Relaxed structures: C2/c Y2GeO5(10-1) on P63/mmc MoTe2(0001)

1 cell of Y2GeO5(10-1) on 8 of MoTe2(0001), with [010] along [11-20]; the film is strained by +4.2% and −4.6% in the plane and +0.9% along its normal. The learned potential PET-MAD placed the film on the substrate, for up to three pairs of terminations. DFT then relaxed up to 6 Å on each side of the interface, with the rest of the substrate held and the rest of the film rigid, and the same atoms of each slab alone.

The interface (16 Ge, 32 Mo, 80 O, 64 Te and 32 Y atoms), relaxed in r2SCAN+rVV10:
224
Lattice="7.0916 0 0 0 12.2831 0 0 0 61.44" pbc="T T F"
Te 1.768 1.024 6.931
Te 5.314 1.024 6.931
Te 3.541 4.094 6.931
Te 7.087 4.094 6.931
Te 1.768 7.165 6.931
Te 5.314 7.165 6.931
Te 3.541 10.236 6.931
Te 7.087 10.236 6.931
Mo 3.539 2.048 8.721
Mo 7.085 2.048 8.721
Mo 1.766 5.119 8.721
Mo 5.312 5.119 8.721
Mo 3.539 8.19 8.721
Mo 7.085 8.19 8.721
Mo 1.766 11.26 8.721
Mo 5.312 11.26 8.721
Te 1.767 1.024 10.515
Te 5.313 1.024 10.515
Te 3.54 4.094 10.515
Te 7.086 4.094 10.515
Te 1.767 7.165 10.515
Te 5.313 7.165 10.515
Te 3.54 10.236 10.515
Te 7.086 10.236 10.515
Te 0 2.047 13.993
Te 3.546 2.047 13.993
Te 1.773 5.118 13.993
Te 5.319 5.118 13.993
Te 0 8.189 13.993
Te 3.546 8.189 13.993
Te 1.773 11.259 13.993
Te 5.319 11.259 13.993
Mo 1.773 1.024 15.788
Mo 5.319 1.024 15.788
Mo 0 4.094 15.788
Mo 3.546 4.094 15.788
Mo 1.773 7.165 15.788
Mo 5.319 7.165 15.788
Mo 0 10.236 15.788
Mo 3.546 10.236 15.788
Te 0 2.047 17.583
Te 3.546 2.047 17.583
Te 1.773 5.118 17.583
Te 5.319 5.118 17.583
Te 0 8.189 17.583
Te 3.546 8.189 17.583
Te 1.773 11.259 17.583
Te 5.319 11.259 17.583
Te 1.773 1.024 21.112
Te 5.319 1.024 21.112
Te 0 4.094 21.112
Te 3.546 4.094 21.112
Te 1.773 7.165 21.112
Te 5.319 7.165 21.112
Te 0 10.236 21.112
Te 3.546 10.236 21.112
Mo 0 2.047 22.908
Mo 3.546 2.047 22.908
Mo 1.773 5.118 22.908
Mo 5.319 5.118 22.908
Mo 0 8.189 22.908
Mo 3.546 8.189 22.908
Mo 1.773 11.259 22.908
Mo 5.319 11.259 22.908
Te 1.773 1.024 24.703
Te 5.319 1.024 24.703
Te 0 4.094 24.703
Te 3.546 4.094 24.703
Te 1.773 7.165 24.703
Te 5.319 7.165 24.703
Te 0 10.236 24.703
Te 3.546 10.236 24.703
Te 3.524 2.05 28.186
Te 7.075 2.054 28.187
Te 1.768 5.118 28.172
Te 5.314 5.126 28.213
Te 3.535 8.195 28.189
Te 7.085 8.191 28.187
Te 1.748 11.258 28.172
Te 5.297 11.267 28.213
Mo 1.748 1.01 29.972
Mo 5.297 1.056 29.99
Mo 0.025 4.095 29.984
Mo 3.511 4.091 29.985
Mo 1.768 7.152 29.973
Mo 5.313 7.197 29.993
Mo 0.006 10.232 29.987
Mo 3.492 10.238 29.983
Te 5.319 5.122 31.73
Te 5.289 11.266 31.73
Te 3.503 2.045 31.766
Te 7.088 2.054 31.787
Te 1.774 5.125 31.801
Te 0.014 8.186 31.77
Te 3.519 8.197 31.787
Te 1.744 11.266 31.8
O 5.065 1.068 34.5
O 3.821 3.793 34.52
O 5.468 7.209 34.494
O 6.709 9.935 34.532
Y 5.403 5.169 35.084
Y 5.121 11.309 35.085
Ge 4.252 2.331 35.349
O 0.403 4.753 35.386
Ge 6.27 8.471 35.353
O 3.029 10.897 35.385
Y 0.749 2.749 36.122
Y 2.673 8.894 36.121
O 2.837 1.81 36.263
O 0.589 7.95 36.275
O 4.984 9.083 36.449
O 5.531 2.944 36.451
O 0.44 0.581 36.743
O 2.99 6.725 36.736
Y 0.87 5.914 37.195
Y 2.562 12.059 37.194
O 5.625 5.696 37.319
O 4.896 11.836 37.318
Ge 6.398 0.198 38.012
O 0.71 3.752 38.005
Ge 4.12 6.34 38.008
O 2.714 9.896 38.004
Y 5.303 3.556 38.612
Y 5.212 9.696 38.611
O 3.483 4.931 38.795
O 7.029 11.072 38.804
O 6.01 1.466 39.106
O 4.503 7.606 39.106
O 1.013 6.125 39.485
O 2.41 12.266 39.484
O 3.437 2.631 39.737
O 7.077 8.772 39.736
Y 1.657 4.018 39.985
Y 1.766 10.157 39.984
O 6.359 3.766 40.513
O 4.159 9.906 40.513
Ge 2.835 1.244 40.591
Ge 0.588 7.385 40.591
Y 6.173 1.652 41.317
Y 4.345 7.795 41.317
O 1.4 1.895 41.417
O 2.024 8.038 41.416
O 4.052 0.861 41.779
O 6.465 7.004 41.782
O 4.056 5.675 41.939
O 6.461 11.815 41.935
O 1.405 4.635 42.299
O 2.021 10.777 42.298
Y 6.172 4.881 42.398
Y 4.345 11.023 42.397
Ge 2.838 5.29 43.126
Ge 0.586 11.43 43.123
O 6.358 2.769 43.201
O 4.156 8.912 43.201
Y 1.66 2.515 43.729
Y 1.766 8.658 43.729
O 3.442 3.922 43.989
O 7.074 10.062 43.986
O 1.049 0.403 44.219
O 2.373 6.545 44.222
O 5.922 5.148 44.642
O 4.592 11.29 44.641
O 3.53 1.631 44.874
O 6.983 7.774 44.876
Y 5.312 3.035 45.131
Y 5.202 9.178 45.132
Ge 4.134 0.263 45.738
O 0.613 2.784 45.66
Ge 6.381 6.404 45.738
O 2.813 8.927 45.66
Y 0.799 0.673 46.464
Y 2.627 6.813 46.464
O 5.57 0.915 46.563
O 4.946 7.056 46.565
O 0.506 6.022 46.926
O 2.919 12.165 46.929
O 2.915 4.692 47.082
O 0.51 10.836 47.086
O 5.567 3.655 47.445
O 4.951 9.796 47.446
Y 0.799 3.901 47.544
Y 2.626 10.042 47.545
O 0.61 1.79 48.348
Ge 4.132 4.308 48.271
O 2.812 7.929 48.348
Ge 6.384 10.451 48.273
Y 5.312 1.536 48.876
Y 5.205 7.676 48.876
O 3.529 2.94 49.134
O 6.988 9.082 49.136
O 4.57 5.563 49.38
O 5.946 11.706 49.384
O 0.968 4.101 49.751
O 2.464 10.239 49.753
O 3.47 0.638 50.032
O 7.044 6.778 50.031
Y 1.665 2.017 50.264
Y 1.758 8.157 50.263
Ge 0.551 5.367 50.834
Ge 2.874 11.51 50.834
O 6.269 1.786 50.856
O 4.247 7.926 50.855
O 2.043 6.007 51.555
O 1.38 12.148 51.553
Y 4.364 5.742 51.671
Y 6.152 11.883 51.674
O 6.492 4.967 52.081
O 4.022 11.113 52.084
O 1.45 2.627 52.447
O 1.973 8.768 52.447
Y 6.215 2.8 52.726
O 4.113 3.729 52.706
Y 4.3 8.943 52.722
O 6.401 9.87 52.71
O 6.57 0.796 53.474
O 3.952 6.941 53.474
Ge 2.676 3.25 53.628
Ge 0.747 9.391 53.63
Y 1.576 0.405 53.763
Y 1.857 6.548 53.766
O 1.845 4.531 54.429
O 1.577 10.674 54.43
O 3.017 1.805 54.515
O 0.413 7.946 54.52

The strained slab of C2/c Y2GeO5(10-1) alone (16 Ge, 80 O and 32 Y atoms), relaxed in r2SCAN+rVV10:
128
Lattice="7.0916 0 0 0 12.2831 0 0 0 33.6" pbc="T T F"
O 3.939 3.744 6.745
O 6.564 9.886 6.749
O 5.09 1.013 6.815
O 5.412 7.155 6.814
Y 5.403 5.143 7.45
Y 5.098 11.284 7.452
Ge 4.287 2.301 7.631
Ge 6.213 8.442 7.632
O 0.404 4.746 7.768
O 3.005 10.889 7.768
Y 0.754 2.75 8.515
Y 2.652 8.893 8.515
O 2.853 1.816 8.556
O 0.554 7.957 8.56
O 5.527 2.913 8.797
O 4.971 9.054 8.796
O 0.471 0.583 9.151
O 2.937 6.726 9.15
Y 0.818 5.938 9.566
Y 2.591 12.081 9.566
O 5.584 5.68 9.672
O 4.916 11.821 9.673
Ge 6.408 0.183 10.394
O 0.692 3.761 10.383
Ge 4.092 6.325 10.393
O 2.716 9.903 10.383
Y 5.297 3.536 10.973
Y 5.203 9.677 10.972
O 3.489 4.915 11.197
O 7.011 11.056 11.198
O 5.997 1.452 11.479
O 4.504 7.592 11.479
O 1.005 6.115 11.855
O 2.402 12.256 11.856
O 3.422 2.61 12.088
O 7.077 8.752 12.088
Y 1.649 4.008 12.357
Y 1.759 10.147 12.356
O 6.351 3.757 12.886
O 4.152 9.896 12.885
Ge 2.827 1.234 12.964
Ge 0.58 7.376 12.964
Y 6.165 1.643 13.689
Y 4.338 7.785 13.69
O 1.392 1.886 13.79
O 2.017 8.028 13.788
O 4.045 0.852 14.152
O 6.458 6.995 14.155
O 4.048 5.665 14.312
O 6.454 11.805 14.308
O 1.397 4.625 14.671
O 2.014 10.768 14.67
Y 6.164 4.872 14.771
Y 4.337 11.014 14.77
Ge 2.831 5.28 15.498
Ge 0.578 11.421 15.496
O 6.35 2.759 15.573
O 4.148 8.902 15.573
Y 1.652 2.506 16.101
Y 1.758 8.649 16.102
O 3.434 3.912 16.361
O 7.067 10.052 16.359
O 1.041 0.393 16.592
O 2.366 6.535 16.594
O 5.915 5.138 17.014
O 4.584 11.28 17.013
O 3.522 1.621 17.247
O 6.976 7.764 17.248
Y 5.305 3.025 17.503
Y 5.195 9.169 17.504
O 0.606 2.774 18.032
O 2.805 8.917 18.033
Ge 4.126 0.253 18.111
Ge 6.373 6.395 18.111
Y 0.792 0.663 18.837
Y 2.619 6.803 18.836
O 5.562 0.906 18.935
O 4.938 7.046 18.937
O 0.499 6.012 19.299
O 2.912 12.155 19.302
O 2.908 4.683 19.455
O 0.502 10.826 19.459
O 5.559 3.645 19.817
O 4.943 9.786 19.818
Y 0.791 3.891 19.917
Y 2.619 10.033 19.918
Ge 4.124 4.298 20.643
Ge 6.377 10.441 20.645
O 0.603 1.78 20.721
O 2.805 7.92 20.72
Y 5.304 1.526 21.249
Y 5.198 7.666 21.248
O 3.521 2.93 21.506
O 6.98 9.073 21.508
O 4.562 5.554 21.753
O 5.939 11.696 21.756
O 0.961 4.091 22.123
O 2.456 10.229 22.125
O 3.463 0.628 22.404
O 7.037 6.769 22.403
Y 1.658 2.007 22.636
Y 1.75 8.147 22.635
O 6.261 1.777 23.228
Ge 0.543 5.358 23.206
O 4.24 7.916 23.227
Ge 2.866 11.5 23.206
O 2.035 5.997 23.928
O 1.372 12.138 23.925
Y 4.356 5.732 24.044
Y 6.145 11.873 24.047
O 6.484 4.958 24.454
O 4.014 11.103 24.457
O 1.442 2.617 24.819
O 1.965 8.758 24.819
Y 6.207 2.79 25.098
O 4.106 3.719 25.078
Y 4.292 8.933 25.095
O 6.393 9.861 25.082
O 6.562 0.787 25.846
O 3.944 6.931 25.846
Ge 2.668 3.24 26
Ge 0.74 9.381 26.002
Y 1.569 0.395 26.136
Y 1.849 6.538 26.139
O 1.837 4.521 26.802
O 1.57 10.664 26.802
O 3.01 1.795 26.887
O 0.405 7.937 26.893
